Relaxed structures from a DFT study of an O vacancy near the interface of amorphous Al2O3 on amorphous In3GaZn2O8

They can include metastable forms and reference structures, such as a clean host or a free molecule. Learned potentials proposed many of the starting structures, and made any amorphous part.

A reaction's end (Al52Ga10HIn30O157Zn20, charge +1), relaxed in r2SCAN:
270
Lattice="11 0 0 0 11 0 0 0 26.1985" pbc="T T T"
O 7.642 9.564 0.233
O 0.394 10.043 0.197
In 8.278 3.54 0.282
In 2.667 3.713 0.709
O 5.597 7.247 0.659
Zn 3.59 0.316 0.767
O 6.023 3.193 1.046
O 9.368 5.049 1.11
Ga 5.803 5.349 1.052
In 3.484 7.463 1.104
O 1.309 7.671 1.134
Zn 7.572 0.442 1.181
In 9.434 9.032 1.16
O 3.924 5.239 1.414
In 0.194 5.921 1.484
O 9.018 2.113 1.646
Zn 10.963 2.335 1.613
O 3.283 9.663 1.743
O 3.342 2.008 1.923
Zn 1.347 9.741 1.956
O 1.035 3.856 2.278
O 6.021 0.148 2.39
O 9.454 7.426 2.46
O 0.864 0.769 2.587
O 8.898 10.518 2.568
In 5.424 2.122 2.73
Zn 8.494 5.666 2.734
O 6.564 5.641 2.772
O 3.929 7.249 3.165
Zn 4.197 5.18 3.431
Ga 2.369 1.525 3.478
Zn 8.888 2.713 3.506
Ga 10.349 0.039 3.604
O 0.603 6.446 3.633
O 0.262 9.392 3.628
In 4.267 9.407 3.602
O 7.205 1.965 3.973
O 9.468 4.461 4.045
O 4.781 3.496 4.136
Ga 10.222 7.67 4.153
O 6.156 8.911 4.209
In 7.242 10.697 4.208
O 3.565 0.331 4.273
In 0.672 4.361 4.34
Zn 2.337 7.07 4.332
O 10.068 1.52 4.597
In 6.462 6.885 4.609
O 2.699 5.234 4.806
O 1.808 2.544 4.907
O 8.568 7.119 5.056
O 2.954 8.678 5.242
Zn 1.201 9.459 5.389
O 8.902 10.178 5.531
In 6.312 2.901 5.618
O 6.874 5.003 5.7
O 10.876 8.07 5.91
O 6.347 0.487 6.008
Zn 4.315 0.519 6.052
In 8.989 4.963 6.098
In 3.117 3.92 6.27
O 0.159 4.833 6.322
O 5.155 6.918 6.274
In 9.173 1.063 6.475
Zn 1.202 1.568 6.542
O 4.516 2.401 6.603
O 8.13 2.953 6.755
In 8.916 8.408 6.871
O 1.17 10.642 6.861
Zn 0.411 6.552 7.107
In 3.907 8.254 7.151
Zn 5.872 5.481 7.336
O 10.628 2.02 7.496
O 4.297 10.306 7.614
O 9.397 6.407 7.676
O 2.135 2.81 7.767
O 1.807 7.753 7.884
O 7.182 8.729 7.98
In 6.438 10.751 8.016
O 4.171 4.725 8.093
Ga 0.947 9.462 8.227
O 8.376 0.54 8.374
In 4.015 2.536 8.714
O 10.187 9.134 8.779
O 5.956 1.705 8.915
In 7.782 2.769 8.857
O 6.833 4.821 8.927
In 0.382 3.015 9.114
Zn 8.647 5.59 9.271
O 4.389 8.034 9.257
O 9.445 3.84 9.713
Zn 2.292 7.504 9.834
O 1.822 9.649 9.848
In 6.576 8.163 9.924
In 3.961 10.112 9.879
O 3.266 1.078 10.02
In 4.831 5.204 10.072
In 9.267 0.069 10.177
O 6.088 10.209 10.186
Ga 10.165 8.043 10.34
O 10.86 1.331 10.373
O 1.841 3.74 10.395
O 8.51 7.196 10.415
O 0.538 6.899 10.619
Zn 1.499 0.431 10.673
O 4.64 3.248 10.726
Zn 5.963 1.632 10.928
O 7.955 1.662 10.872
O 3.212 6.311 11.071
O 6.022 6.498 11.17
O 9.857 9.51 11.511
Ga 3.004 2.745 11.568
In 1.432 5.307 11.847
In 9.225 2.951 11.856
O 3.728 9.545 12.011
Zn 7.875 6.38 12.149
O 2.094 1.295 12.327
In 4.489 7.491 12.304
O 10.835 4.016 12.42
O 7.942 4.523 12.596
O 5.294 1.244 12.686
O 6.247 8.591 12.669
Zn 5.508 10.361 12.794
O 2.892 4.074 12.851
O 9.996 1.401 13.289
Ga 9.911 8.967 13.293
O 8.696 7.564 13.497
Ga 0.815 1.453 13.593
In 2.445 9.488 13.643
O 0.614 8.392 13.731
O 0.908 5.669 14.029
O 3.389 7.553 14.007
Al 10.937 4.239 14.146
Ga 5.873 2.068 14.199
O 5.667 3.913 14.249
Al 7.517 4.222 14.284
Zn 3.834 4.508 14.358
O 7.683 2.42 14.472
In 7.125 8.521 14.572
O 1.292 10.967 14.575
O 0.895 2.89 14.737
O 6.333 10.466 14.668
O 9.383 9.928 14.812
Al 0.737 7.103 14.946
O 9.425 4.51 15.025
In 9.126 1.083 15.206
O 7.262 5.714 15.354
O 3.041 9.408 15.732
Al 3.62 7.655 15.847
O 5.22 1.587 15.923
O 4.025 5.781 15.897
Al 8.954 5.984 15.95
O 10.194 7.266 15.861
O 5.599 7.696 15.934
O 1.901 6.906 16.229
Al 6.123 0.081 16.28
O 2.972 3.54 16.284
Al 9.743 8.971 16.303
Al 1.788 10.549 16.264
Al 5.747 5.866 16.379
Al 1.19 2.659 16.488
O 8.058 8.474 16.62
O 10.357 2.077 16.704
Al 2.356 5.209 16.685
O 7.806 0.409 16.793
O 2.018 1.165 16.891
Al 4.512 2.889 16.942
O 0.252 9.751 16.938
O 0.612 4.325 17.067
O 5.707 4.199 17.224
Al 9.747 3.597 17.411
O 5.472 9.873 17.391
O 8.867 5.185 17.536
Al 6.508 8.295 17.473
O 8.009 2.911 17.837
O 3.831 7.777 17.855
O 6.593 6.425 17.965
Al 7.237 4.487 18.113
O 2.551 10.291 18.233
Al 7.888 1.253 18.337
Al 4.047 9.436 18.319
O 4.17 2.062 18.446
O 2.514 5.325 18.445
Al 2.509 1.168 18.711
Al 0.796 9.655 18.673
O 1.395 2.598 18.846
Al 2.665 6.993 18.917
Al 1.07 4.397 19.07
O 1.28 8.024 19.135
O 6.433 0.646 19.166
O 10.153 3.523 19.222
O 6.788 8.581 19.232
O 10.109 9.124 19.272
O 9.285 0.927 19.386
O 0.004 5.772 19.502
O 0.736 0.231 19.589
Al 10.854 1.883 19.562
Al 7.179 6.856 19.68
Al 5.034 1.593 19.947
O 7.47 4.775 19.881
Al 10.63 7.476 19.901
Al 9.389 5.073 19.992
O 8.886 6.849 20.058
O 4.484 9.419 20.12
Al 6.332 10.043 20.246
Al 9.445 10.389 20.259
O 3.314 0.942 20.411
O 3.383 6.827 20.522
O 1.8 4.351 20.905
O 5.892 6.439 20.86
O 5.891 2.886 20.953
O 7.922 10.246 21.054
O 0.397 1.938 21.314
Al 6.09 4.701 21.314
Al 4.765 7.81 21.255
O 5.528 0.411 21.391
Al 0.912 0.216 21.49
Al 3.749 10.535 21.474
Al 2.923 5.531 21.614
O 0.147 7.472 21.608
O 2.049 9.851 21.553
O 9.742 4.69 21.72
O 10.37 10.417 21.745
O 6.091 8.813 21.927
Al 1.367 3.128 22.095
O 4.342 4.623 22.199
Al 6.418 1.733 22.26
Al 1.698 8.179 22.388
Al 0.132 5.804 22.475
O 3.603 8.264 22.594
Al 7.484 9.531 22.59
O 8.139 2.143 22.762
O 7.15 4.811 22.837
O 1.884 6.329 22.792
Al 8.688 3.865 22.881
O 2.755 2.468 23.032
O 0.629 4.102 23.331
O 3.921 10.923 23.299
O 8.889 8.882 23.414
Al 10.406 9.904 23.402
O 0.998 0.441 23.451
Al 4.144 3.463 23.532
O 6.961 10.974 23.594
O 5.573 2.405 23.675
O 9.959 6.249 23.808
Al 2.626 0.915 23.912
O 0.732 8.799 23.863
O 5.081 6.453 24.098
Al 8.29 1.055 24.221
Al 6.663 5.869 24.244
Al 4.128 7.87 24.216
H 9.69 5.423 24.286
Al 5.324 10.752 24.372
O 9.766 0.173 24.544
O 9.345 3.887 24.562
Al 8.978 7.53 24.556
O 5.351 9.069 24.829
Al 0.12 3.782 24.97
Al 0.469 0.559 25.328
O 4.055 3.43 25.307
O 2.793 8.013 25.344
O 2.277 0.781 25.598
O 7.466 1.773 25.586
Al 5.63 2.444 25.597
Al 0.976 8.378 25.624
O 6.789 4.887 25.689
O 5.068 0.751 25.775
O 0.135 2.237 25.822
O 10.169 7.823 25.819
Al 6.556 8.313 25.885
O 1.094 4.834 25.989

A reaction's end (Al52Ga10HIn30O157Zn20, charge +1), relaxed in r2SCAN:
270
Lattice="11 0 0 0 11 0 0 0 26.1985" pbc="T T T"
O 7.522 9.356 0.101
O 0.32 10.036 0.204
In 8.27 3.494 0.437
In 2.57 3.767 0.671
O 5.578 7.196 0.718
Zn 6.903 0.128 0.771
Zn 3.588 0.33 0.784
O 9.2 5.191 1.018
Ga 5.757 5.303 1.113
In 3.466 7.454 1.139
In 9.335 9.048 1.074
O 6.02 3.26 1.163
O 1.324 7.705 1.153
O 3.869 5.236 1.43
In 0.089 6.003 1.442
Zn 0.083 2.417 1.64
O 9.219 2.224 1.737
O 3.261 9.663 1.745
O 3.293 2.044 1.905
Zn 1.323 9.697 1.97
O 1.041 3.998 2.272
O 5.854 0.096 2.396
O 9.457 7.467 2.417
O 8.825 10.495 2.524
O 0.876 0.78 2.557
In 5.353 2.11 2.769
O 6.538 5.64 2.806
Zn 8.468 5.716 2.763
O 3.921 7.256 3.196
Ga 10.306 0.084 3.464
Ga 2.35 1.541 3.481
Zn 4.132 5.186 3.455
Zn 8.873 2.715 3.561
O 0.573 6.506 3.629
O 0.225 9.436 3.632
In 4.264 9.443 3.594
O 7.16 1.95 3.932
O 9.45 4.489 4.036
Ga 10.194 7.728 4.138
O 4.727 3.506 4.171
O 6.143 8.925 4.216
In 7.254 10.697 4.161
O 3.566 0.376 4.269
In 0.653 4.432 4.336
Zn 2.305 7.117 4.335
O 10.033 1.464 4.596
In 6.422 6.896 4.612
O 2.663 5.28 4.842
O 1.764 2.576 4.887
O 8.546 7.122 5.019
O 2.926 8.729 5.24
Zn 1.156 9.503 5.387
In 6.302 2.879 5.62
O 8.823 10.148 5.58
O 6.851 4.996 5.702
O 10.846 8.095 5.913
O 6.331 0.495 5.988
Zn 4.304 0.513 6.057
In 8.963 4.968 6.092
In 3.109 3.913 6.253
O 0.125 4.847 6.325
O 5.132 6.92 6.282
In 9.167 1.024 6.483
Zn 1.168 1.592 6.528
O 4.498 2.394 6.608
O 8.12 2.935 6.741
In 8.878 8.402 6.868
O 1.142 10.665 6.877
Zn 0.385 6.57 7.091
In 3.878 8.259 7.145
Zn 5.853 5.473 7.335
O 10.597 2.041 7.489
O 4.289 10.305 7.616
O 9.36 6.414 7.67
O 2.115 2.818 7.76
O 1.784 7.759 7.885
O 7.153 8.725 7.993
In 6.431 10.75 8.002
O 4.155 4.719 8.092
Ga 0.923 9.467 8.23
O 8.363 0.542 8.393
In 4.001 2.532 8.707
O 10.168 9.137 8.796
O 5.949 1.703 8.911
In 7.782 2.764 8.851
O 6.82 4.813 8.927
In 0.365 3.019 9.109
Zn 8.626 5.593 9.271
O 4.369 8.031 9.256
O 9.431 3.847 9.73
Zn 2.273 7.502 9.837
In 6.557 8.16 9.929
O 1.808 9.647 9.85
In 3.948 10.109 9.873
O 3.251 1.075 10.007
In 4.809 5.201 10.066
In 9.252 0.07 10.198
O 6.074 10.209 10.199
O 10.846 1.334 10.373
O 1.804 3.741 10.412
O 8.495 7.193 10.427
Ga 10.15 8.043 10.35
O 0.523 6.899 10.638
Zn 1.487 0.433 10.665
O 4.622 3.243 10.721
Zn 5.951 1.625 10.916
O 7.948 1.674 10.889
O 3.195 6.306 11.073
O 6.012 6.483 11.171
O 9.846 9.507 11.529
Ga 2.987 2.75 11.563
In 9.223 2.958 11.874
In 1.411 5.307 11.869
O 3.732 9.53 12.005
Zn 7.867 6.388 12.164
O 2.095 1.29 12.32
In 4.484 7.473 12.305
O 10.807 4.035 12.483
O 5.301 1.224 12.679
O 7.978 4.547 12.676
O 6.251 8.568 12.678
O 2.889 4.079 12.847
Zn 5.521 10.341 12.763
O 10.005 1.395 13.294
Ga 9.921 8.955 13.306
O 8.703 7.555 13.522
Ga 0.825 1.441 13.594
In 2.454 9.477 13.638
O 0.623 8.379 13.741
O 3.391 7.547 14.01
O 0.921 5.659 14.07
Ga 5.884 2.021 14.199
Al 10.957 4.226 14.212
O 5.648 3.873 14.26
Al 7.458 4.197 14.314
Zn 3.816 4.469 14.376
O 7.692 2.41 14.48
In 7.14 8.535 14.577
O 1.3 10.951 14.57
O 0.939 2.87 14.739
O 6.344 10.476 14.665
O 9.392 9.917 14.825
Al 0.753 7.103 14.969
In 9.151 1.075 15.212
O 9.511 4.444 15.241
O 7.289 5.671 15.398
O 3.071 9.409 15.727
Al 3.636 7.656 15.846
O 5.243 1.577 15.933
O 4.042 5.786 15.891
O 10.213 7.264 15.885
O 5.62 7.696 15.935
Al 8.964 5.999 16.018
O 1.924 6.919 16.246
Al 6.144 0.074 16.287
O 3.012 3.541 16.267
Al 9.759 8.969 16.319
Al 1.814 10.54 16.254
Al 5.752 5.873 16.399
Al 1.237 2.644 16.494
O 8.076 8.451 16.633
O 10.406 2.05 16.699
Al 2.38 5.213 16.681
O 7.83 0.393 16.791
O 2.081 1.153 16.868
Al 4.54 2.889 16.938
O 0.284 9.739 16.932
O 0.67 4.33 17.034
O 5.717 4.207 17.233
Al 9.777 3.631 17.278
O 5.493 9.871 17.404
Al 6.521 8.296 17.486
O 8.892 5.224 17.625
O 8.035 2.924 17.759
O 3.858 7.772 17.871
O 6.593 6.439 17.978
Al 7.251 4.479 18.109
O 2.577 10.288 18.237
Al 7.914 1.276 18.313
Al 4.068 9.43 18.331
O 4.197 2.074 18.445
O 2.557 5.316 18.439
Al 2.551 1.166 18.689
Al 0.821 9.642 18.665
O 1.429 2.585 18.803
Al 2.695 6.978 18.938
Al 1.102 4.387 19.042
O 10.196 3.52 19.122
O 6.46 0.687 19.159
O 1.322 8.032 19.176
O 6.801 8.595 19.25
O 10.125 9.114 19.252
O 9.3 0.925 19.36
Al 10.865 1.883 19.504
O 0.061 5.783 19.456
O 0.739 0.213 19.568
Al 7.2 6.868 19.681
O 7.462 4.758 19.872
Al 9.428 5.062 19.866
Al 10.645 7.468 19.892
Al 5.052 1.624 19.955
O 8.91 6.832 20.012
O 4.506 9.424 20.139
Al 9.457 10.386 20.24
Al 6.356 10.077 20.254
O 3.322 0.952 20.393
O 3.429 6.804 20.539
O 1.877 4.324 20.904
O 5.935 6.463 20.894
O 5.827 2.929 20.999
O 7.942 10.258 21.055
O 0.41 1.922 21.266
Al 6.165 4.709 21.289
Al 4.801 7.835 21.269
Al 0.909 0.201 21.442
O 5.547 0.445 21.37
Al 3.77 10.572 21.454
O 9.82 4.651 21.569
O 0.098 7.47 21.617
O 2.069 9.854 21.577
Al 2.931 5.543 21.662
O 10.369 10.404 21.738
O 6.1 8.873 21.999
Al 1.345 3.119 22.07
Al 6.484 1.744 22.283
O 4.372 4.745 22.402
Al 1.648 8.163 22.388
Al 0.071 5.764 22.458
O 3.588 8.206 22.596
Al 7.504 9.65 22.642
O 8.143 2.334 22.673
O 7.199 4.891 22.809
O 1.82 6.317 22.788
Al 8.847 4.096 22.941
O 2.719 2.433 23.023
O 0.575 4.053 23.311
O 3.937 10.958 23.269
O 0.949 0.405 23.443
Al 10.41 10.037 23.44
Al 4.103 3.403 23.535
O 8.886 8.906 23.494
O 7.01 0.153 23.559
O 5.534 2.353 23.699
O 9.753 5.9 23.701
Al 2.579 0.858 23.871
O 0.656 8.779 23.871
Al 6.629 5.751 24.216
Al 4.122 8.141 24.228
Al 5.368 0.009 24.344
Al 8.504 1.528 24.255
O 5.515 7.035 24.308
Al 9.341 7.419 24.367
O 9.777 0.328 24.583
O 9.319 3.371 24.594
H 7.758 6.983 24.946
Al 0.062 3.819 24.962
O 5.215 9.363 24.957
O 4.01 3.468 25.308
O 2.788 8.016 25.339
Al 0.489 0.585 25.393
O 2.319 0.589 25.55
Al 5.669 2.643 25.632
O 6.576 4.678 25.57
Al 0.99 8.393 25.644
O 7.43 1.812 25.653
Al 6.325 8.199 25.719
O 10.239 7.725 25.818
O 5.143 0.877 25.88
O 0.43 2.31 25.864
O 0.993 4.937 25.961

A reaction's end (Al52Ga10HIn30O157Zn20, charge +1), relaxed in r2SCAN:
270
Lattice="11 0 0 0 11 0 0 0 26.1985" pbc="T T T"
O 7.56 9.46 0.213
O 0.343 10.048 0.201
In 8.236 3.518 0.44
O 5.549 7.152 0.547
In 2.58 3.755 0.664
Zn 6.96 0.22 0.813
Zn 3.599 0.335 0.785
O 9.237 5.186 1.011
O 5.999 3.215 1.132
Ga 5.753 5.293 1.059
In 3.476 7.46 1.11
O 1.318 7.718 1.142
In 9.398 9.088 1.096
O 3.876 5.23 1.423
In 0.109 6.009 1.447
Zn 0.066 2.41 1.635
O 9.196 2.23 1.718
O 3.279 9.664 1.735
O 3.305 2.038 1.907
Zn 1.342 9.704 1.96
O 1.048 3.979 2.272
O 5.866 0.115 2.415
O 9.47 7.48 2.423
O 0.881 0.785 2.564
O 8.863 10.513 2.569
Zn 8.476 5.728 2.734
In 5.358 2.123 2.781
O 6.542 5.663 2.753
O 3.947 7.266 3.164
Zn 4.151 5.191 3.433
Ga 10.338 0.084 3.512
Ga 2.357 1.541 3.478
Zn 8.891 2.721 3.551
O 0.593 6.507 3.626
O 0.259 9.434 3.637
In 4.289 9.452 3.58
O 7.178 1.963 3.939
O 9.458 4.502 4.022
Ga 10.213 7.729 4.139
O 4.741 3.521 4.183
O 6.167 8.924 4.2
In 7.276 10.701 4.16
O 3.567 0.371 4.273
In 0.667 4.431 4.329
Zn 2.332 7.119 4.313
O 10.059 1.491 4.612
In 6.439 6.896 4.597
O 2.681 5.284 4.83
O 1.785 2.578 4.89
O 8.56 7.128 5.025
O 2.961 8.718 5.233
Zn 1.194 9.492 5.387
In 6.322 2.879 5.627
O 8.853 10.158 5.582
O 6.864 4.998 5.689
O 10.864 8.097 5.913
O 6.35 0.491 5.989
Zn 4.319 0.507 6.054
In 8.975 4.985 6.077
In 3.139 3.906 6.228
O 0.132 4.845 6.317
O 5.164 6.931 6.282
In 9.174 1.037 6.486
Zn 1.189 1.589 6.526
O 4.519 2.386 6.609
O 8.14 2.947 6.75
In 8.894 8.409 6.868
O 1.186 10.659 6.874
Zn 0.402 6.567 7.085
In 3.897 8.256 7.145
Zn 5.873 5.477 7.329
O 10.623 2.001 7.512
O 4.304 10.304 7.62
O 2.131 2.832 7.75
O 9.377 6.421 7.668
O 1.799 7.757 7.886
O 7.174 8.733 8.005
In 6.441 10.753 8.008
O 4.176 4.721 8.085
Ga 0.94 9.467 8.226
O 8.37 0.547 8.394
In 4.01 2.538 8.705
O 10.185 9.143 8.799
O 5.956 1.706 8.916
In 7.79 2.768 8.856
O 6.836 4.817 8.925
In 0.382 3.019 9.106
Zn 8.643 5.595 9.264
O 4.378 8.03 9.262
O 9.448 3.849 9.726
Zn 2.286 7.497 9.835
In 6.569 8.164 9.938
O 1.818 9.651 9.85
In 3.953 10.114 9.874
O 3.253 1.085 10.013
In 4.827 5.202 10.061
In 9.267 0.069 10.192
O 6.075 10.212 10.206
Ga 10.164 8.042 10.348
O 10.851 1.347 10.395
O 1.817 3.736 10.412
O 8.509 7.192 10.428
O 0.537 6.899 10.643
Zn 1.488 0.43 10.668
O 4.635 3.246 10.723
Zn 5.964 1.633 10.924
O 7.958 1.672 10.887
O 3.205 6.298 11.076
O 6.022 6.483 11.176
O 9.857 9.505 11.529
Ga 2.999 2.735 11.557
In 9.246 2.952 11.862
In 1.424 5.298 11.87
O 3.729 9.53 12.01
Zn 7.88 6.369 12.156
O 2.104 1.277 12.328
In 4.485 7.474 12.304
O 10.821 4.033 12.487
O 5.307 1.226 12.688
O 7.983 4.528 12.665
O 6.25 8.575 12.672
Zn 5.516 10.345 12.765
O 2.887 4.056 12.851
O 10.012 1.391 13.292
Ga 9.923 8.947 13.303
O 8.702 7.548 13.517
Ga 0.831 1.437 13.595
In 2.455 9.474 13.646
O 0.624 8.37 13.745
O 3.392 7.551 14.014
O 0.938 5.643 14.089
Ga 5.883 2.02 14.213
Al 10.961 4.216 14.216
O 5.656 3.871 14.268
Al 7.477 4.189 14.312
Zn 3.818 4.452 14.374
O 7.692 2.398 14.49
In 7.133 8.525 14.568
O 1.296 10.942 14.575
O 6.318 10.454 14.685
O 0.924 2.852 14.759
O 9.391 9.912 14.819
Al 0.751 7.094 14.974
In 9.158 1.07 15.205
O 9.493 4.447 15.211
O 7.28 5.675 15.382
Al 3.625 7.64 15.848
O 3.056 9.395 15.757
O 4.028 5.769 15.887
O 10.208 7.263 15.88
O 5.602 7.688 15.936
O 5.241 1.57 15.951
Al 8.956 5.998 16.003
Al 6.141 0.067 16.302
O 2.998 3.52 16.278
O 1.915 6.908 16.261
Al 9.751 8.966 16.314
Al 1.791 10.528 16.258
Al 5.742 5.851 16.383
Al 1.224 2.623 16.519
O 8.066 8.444 16.62
O 10.387 2.04 16.72
Al 2.36 5.19 16.677
O 7.837 0.38 16.788
O 2.069 1.128 16.891
Al 4.529 2.88 16.954
O 0.644 4.317 17.03
O 0.265 9.743 16.951
O 5.711 4.196 17.233
Al 9.779 3.641 17.288
O 5.489 9.868 17.443
Al 6.514 8.265 17.47
O 8.885 5.23 17.607
O 8.04 2.939 17.74
O 3.842 7.747 17.883
O 6.587 6.424 17.961
Al 7.248 4.485 18.107
Al 7.944 1.3 18.282
Al 4.047 9.399 18.333
O 2.571 10.276 18.295
O 2.53 5.294 18.436
O 4.177 2.078 18.466
Al 2.536 1.156 18.718
Al 0.796 9.653 18.692
O 1.406 2.575 18.803
Al 2.634 6.962 18.909
O 6.459 0.738 19.096
O 10.178 3.52 19.141
Al 1.076 4.378 19.067
O 1.282 8.029 19.159
O 6.799 8.579 19.227
O 10.105 9.122 19.282
O 9.262 0.92 19.402
Al 10.844 1.881 19.53
O 0.036 5.785 19.453
O 0.713 0.223 19.596
Al 7.184 6.836 19.672
O 7.45 4.763 19.872
Al 9.414 5.062 19.905
Al 10.623 7.466 19.906
Al 5.036 1.633 19.976
O 8.889 6.833 20.027
Al 6.373 10.169 20.036
O 4.571 9.37 20.176
Al 9.423 10.373 20.273
O 3.34 0.927 20.41
O 3.339 6.803 20.528
O 5.87 6.44 20.831
O 1.817 4.313 20.893
O 5.859 2.878 21.011
O 7.862 10.126 21.018
Al 4.714 7.772 21.209
O 5.581 0.363 21.328
O 0.378 1.938 21.285
Al 6.109 4.688 21.329
Al 0.867 0.217 21.495
O 2.031 9.863 21.544
Al 3.753 10.529 21.472
O 9.812 4.679 21.606
Al 2.877 5.517 21.64
O 0.085 7.487 21.63
O 10.305 10.438 21.784
Al 1.315 3.131 22.097
Al 6.493 1.693 22.318
O 4.325 4.665 22.264
O 6.209 8.536 22.278
Al 1.645 8.19 22.384
Al 0.029 5.818 22.529
O 3.602 8.299 22.564
O 8.154 2.312 22.693
Al 7.551 9.637 22.665
O 7.167 4.882 22.824
O 1.826 6.343 22.794
O 2.72 2.452 23.015
Al 8.811 4.129 22.962
H 6.088 7.822 22.961
O 0.581 4.095 23.338
O 3.963 10.95 23.273
O 0.983 0.444 23.429
O 6.958 0.103 23.519
Al 4.116 3.422 23.514
O 8.899 8.899 23.525
Al 10.385 9.983 23.476
O 5.548 2.385 23.689
O 9.69 5.912 23.762
Al 2.617 0.883 23.868
O 0.719 8.832 23.867
O 5.26 6.707 23.952
Al 4.109 7.984 24.216
Al 8.592 1.597 24.287
Al 6.697 5.836 24.269
Al 5.375 10.856 24.365
Al 9.05 7.357 24.511
O 9.805 0.333 24.588
O 9.332 3.367 24.603
O 5.33 9.165 24.865
Al 0.066 3.841 24.984
O 4.01 3.442 25.297
O 2.78 7.992 25.33
Al 0.52 0.592 25.374
O 2.343 0.605 25.545
O 7.444 1.8 25.638
Al 5.662 2.584 25.593
O 6.619 4.685 25.59
Al 0.97 8.381 25.621
O 5.16 0.797 25.847
O 10.201 7.758 25.792
Al 6.548 8.191 25.765
O 0.445 2.318 25.863
O 1.013 4.951 25.974
